Relaxed surfaces of Ho3AlC3 (Pmma)

Miller indices refer to the conventional cell with roughly a = 7.0 Å, b = 3.6 Å, c = 9.9 Å. A slab's termination, or an adsorbate's site, needn't be the most stable one. Unless it was free, the lattice is the bulk crystal's, which may come from another functional.

A (210) slab (10 Al, 30 C and 30 Ho atoms), relaxed in r2SCAN+rVV10:
70
Lattice="9.9074 0 0 0 9.8861 0 0 0 25.3179" pbc="T T F"
C 0.679 1.071 7.633
C 9.291 1.215 7.609
C 9.228 6.014 7.633
C 0.616 6.158 7.609
Ho 6.951 1.1 7.806
Ho 3.005 1.29 7.776
Ho 0.45 3.617 7.784
C 2.85 3.631 7.802
Al 4.852 3.674 7.821
Ho 2.956 6.043 7.806
Ho 6.903 6.233 7.776
Al 5.056 8.617 7.821
C 7.057 8.574 7.802
Ho 9.457 8.56 7.784
C 9.221 3.737 10.122
C 0.687 8.68 10.122
Al 5.015 1.188 10.2
C 7.031 1.206 10.196
Ho 9.503 1.217 10.21
Ho 6.919 3.638 10.23
C 0.632 3.653 10.219
Ho 2.934 3.731 10.238
C 2.876 6.149 10.196
Al 4.893 6.131 10.2
Ho 0.404 6.16 10.21
Ho 2.988 8.581 10.23
C 9.275 8.596 10.219
Ho 6.973 8.674 10.238
C 0.658 1.292 12.607
Ho 6.93 1.309 12.628
C 9.25 6.235 12.607
Ho 2.978 6.252 12.628
Ho 2.978 1.199 12.69
C 9.25 1.217 12.711
Al 5.015 3.726 12.659
C 7.027 3.726 12.659
Ho 9.477 3.726 12.659
Ho 6.93 6.142 12.69
C 0.658 6.16 12.711
Ho 0.431 8.669 12.659
C 2.88 8.669 12.659
Al 4.892 8.669 12.659
Ho 0.404 1.291 15.108
C 2.876 1.303 15.122
Al 4.893 1.32 15.118
Ho 2.934 3.721 15.08
C 0.632 3.799 15.099
Ho 6.919 3.813 15.087
C 7.031 6.246 15.122
Ho 9.503 6.234 15.108
Al 5.015 6.263 15.118
Ho 6.973 8.664 15.08
C 9.275 8.742 15.099
Ho 2.988 8.757 15.087
C 9.221 3.715 15.196
C 0.687 8.658 15.196
Ho 6.903 1.219 17.541
Ho 2.956 1.409 17.512
Ho 0.45 3.835 17.534
C 2.85 3.821 17.516
Al 4.852 3.778 17.496
Ho 3.005 6.162 17.541
Ho 6.951 6.352 17.512
Al 5.056 8.721 17.496
C 7.057 8.764 17.516
Ho 9.457 8.778 17.534
C 0.616 1.294 17.709
C 9.228 1.437 17.685
C 9.291 6.237 17.709
C 0.679 6.38 17.685

A (101) slab (4 Al, 12 C and 12 Ho atoms), relaxed in r2SCAN+rVV10 with the first 10 atoms held:
28
Lattice="3.5214 0 0 0 12.095 0 0 0 25.8455" pbc="T T F"
C 0 6.75 11.067
C 1.761 9.606 11.264
Ho 1.761 2.404 11.92
Ho 0 11.446 12.013
Al 0 5.101 12.221
Ho 1.761 7.633 12.492
C 1.761 0.574 13.353
C 1.761 11.521 13.998
Ho 1.761 4.462 14.859
Al 0 6.994 15.13
C 1.761 8.788 7.877
C 1.761 7.587 8.248
Ho 1.761 0.476 9.236
Al 0 3.122 9.522
Ho 0 8.827 9.631
Ho 1.761 5.722 9.734
C 1.761 10.642 10.44
C 0 1.373 10.511
Ho 0 0.691 15.329
Ho 1.761 9.652 15.323
C 1.761 2.491 16.094
C 0 5.34 16.36
C 0 10.677 16.746
C 1.761 1.433 16.954
Ho 0 3.282 17.513
Ho 1.761 6.404 17.604
Al 0 8.903 17.687
Ho 1.761 11.538 18.034

A (102) slab (6 Al, 18 C and 18 Ho atoms), relaxed in r2SCAN+rVV10:
42
Lattice="3.5214 0 0 0 17.0496 0 0 0 26.5529" pbc="T T F"
Ho 1.761 15.607 7.828
Ho 0 4.505 8.022
Al 0 13.123 8.4
C 0 16.938 8.621
C 1.761 6.178 8.848
Ho 1.761 10.55 8.905
C 1.761 3.619 9.373
Ho 1.761 1.265 9.609
C 1.761 5.008 9.575
C 0 11.756 9.885
Al 0 15.821 10.332
Ho 0 6.939 10.452
C 1.761 9.01 10.604
Ho 1.761 13.179 10.915
C 1.761 8.306 11.723
Ho 1.761 4.007 11.788
Ho 0 10.249 11.904
Al 0 1.257 12.272
C 0 5.507 12.521
C 1.761 11.853 12.795
Ho 1.761 15.936 13.018
Ho 1.761 6.871 13.535
C 1.761 10.954 13.758
C 0 0.25 14.031
Al 0 4.501 14.281
Ho 0 12.558 14.649
Ho 1.761 1.75 14.765
C 1.761 14.501 14.83
Ho 1.761 9.628 15.638
C 1.761 13.796 15.948
Ho 0 15.868 16.101
Al 0 6.986 16.221
C 0 11.051 16.668
Ho 1.761 4.492 16.944
C 1.761 0.749 16.978
C 1.761 2.138 17.18
Ho 1.761 12.257 17.648
C 1.761 16.628 17.705
C 0 5.868 17.931
Al 0 9.684 18.153
Ho 0 1.253 18.531
Ho 1.761 7.199 18.725

A (201) slab (8 Al, 24 C and 24 Ho atoms), relaxed in r2SCAN+rVV10 with the first 28 atoms held:
56
Lattice="3.5214 0 0 0 20.9943 0 0 0 30.2907" pbc="T T F"
Al 0 15.69 11.891
C 1.761 20.354 12.026
C 1.761 9.9 12.149
C 0 13.79 12.556
Ho 1.761 7.669 12.799
Ho 1.761 18.205 12.911
Ho 0 11.468 13.369
Ho 0 0.175 13.648
Ho 1.761 14.433 14.106
Ho 1.761 3.975 14.218
C 0 18.847 14.461
C 1.761 1.744 14.867
C 1.761 12.284 14.99
Al 0 16.948 15.126
Al 0 6.339 15.165
C 1.761 11.003 15.3
C 1.761 0.549 15.424
C 0 4.439 15.83
Ho 1.761 19.312 16.073
Ho 1.761 8.854 16.185
Ho 0 2.118 16.643
Ho 0 11.819 16.922
Ho 1.761 5.082 17.38
Ho 1.761 15.618 17.492
C 0 9.497 17.735
C 1.761 13.387 18.141
C 1.761 2.933 18.264
Al 0 7.597 18.4
Ho 1.761 1.859 7.885
Al 0 4.213 8.939
C 0 2.233 9.345
Ho 1.761 6.602 9.592
Ho 0 20.975 10.205
Ho 0 9.545 10.559
Ho 1.761 2.839 11.016
Ho 1.761 13.306 11.019
C 0 7.257 11.101
C 1.761 11.14 11.603
C 1.761 0.668 11.734
Al 0 5.318 11.763
C 1.761 1.654 18.567
C 1.761 12.161 18.627
Al 0 17.943 18.559
C 0 16.009 19.195
Ho 1.761 10 19.291
Ho 1.761 20.482 19.291
Ho 0 13.648 19.919
Ho 0 2.471 20.255
Ho 1.761 16.598 20.74
C 0 0.071 20.982
Al 0 19.059 21.324
C 1.761 3.579 21.51
C 1.761 13.11 21.6
C 1.761 14.367 21.626
C 1.761 2.569 22.255
Ho 1.761 0.261 22.495

A (101) slab (8 Al, 24 C and 24 Ho atoms), relaxed in r2SCAN+rVV10:
56
Lattice="3.5214 0 0 0 24.1901 0 0 0 27.3513" pbc="T T F"
C 1.761 21.732 8.439
C 1.761 20.465 8.533
Ho 1.761 12.688 9.141
Ho 1.761 0.041 9.472
Al 0 2.876 9.48
Ho 0 8.625 9.644
Al 0 15.395 9.602
Ho 1.761 18.138 9.559
Ho 1.761 5.49 9.81
C 1.761 10.583 10.073
Ho 0 21.088 10.172
C 0 13.526 10.427
C 0 1.24 10.609
C 1.761 9.53 10.945
C 0 6.661 10.967
C 0 18.872 11.016
C 1.761 22.68 11.101
Ho 0 11.279 11.735
Ho 1.761 2.418 11.911
Al 0 17.055 11.901
Ho 1.761 14.412 11.958
C 1.761 21.684 11.989
Al 0 5.102 12.322
Ho 1.761 7.673 12.395
Ho 0 23.654 12.403
Ho 1.761 19.483 12.675
C 1.761 12.396 13.073
C 1.761 0.84 13.614
C 1.761 11.255 13.737
C 1.761 23.889 14.278
Ho 1.761 16.802 14.677
Ho 0 12.631 14.948
Ho 1.761 4.422 14.957
Al 0 6.993 15.029
Ho 1.761 9.677 15.44
C 1.761 14.601 15.363
Ho 1.761 21.873 15.393
Al 0 19.23 15.45
Ho 0 0.816 15.616
C 1.761 13.605 16.25
C 0 17.413 16.336
C 1.761 2.565 16.406
C 0 5.434 16.384
C 0 10.855 16.742
C 0 22.759 16.924
Ho 0 15.197 17.179
C 1.761 1.512 17.279
Ho 1.761 6.605 17.541
Ho 0 3.47 17.708
Al 0 20.89 17.749
Ho 1.761 18.147 17.792
Al 0 9.219 17.871
Ho 1.761 12.054 17.879
Ho 1.761 23.597 18.21
C 1.761 15.82 18.819
C 1.761 14.553 18.912
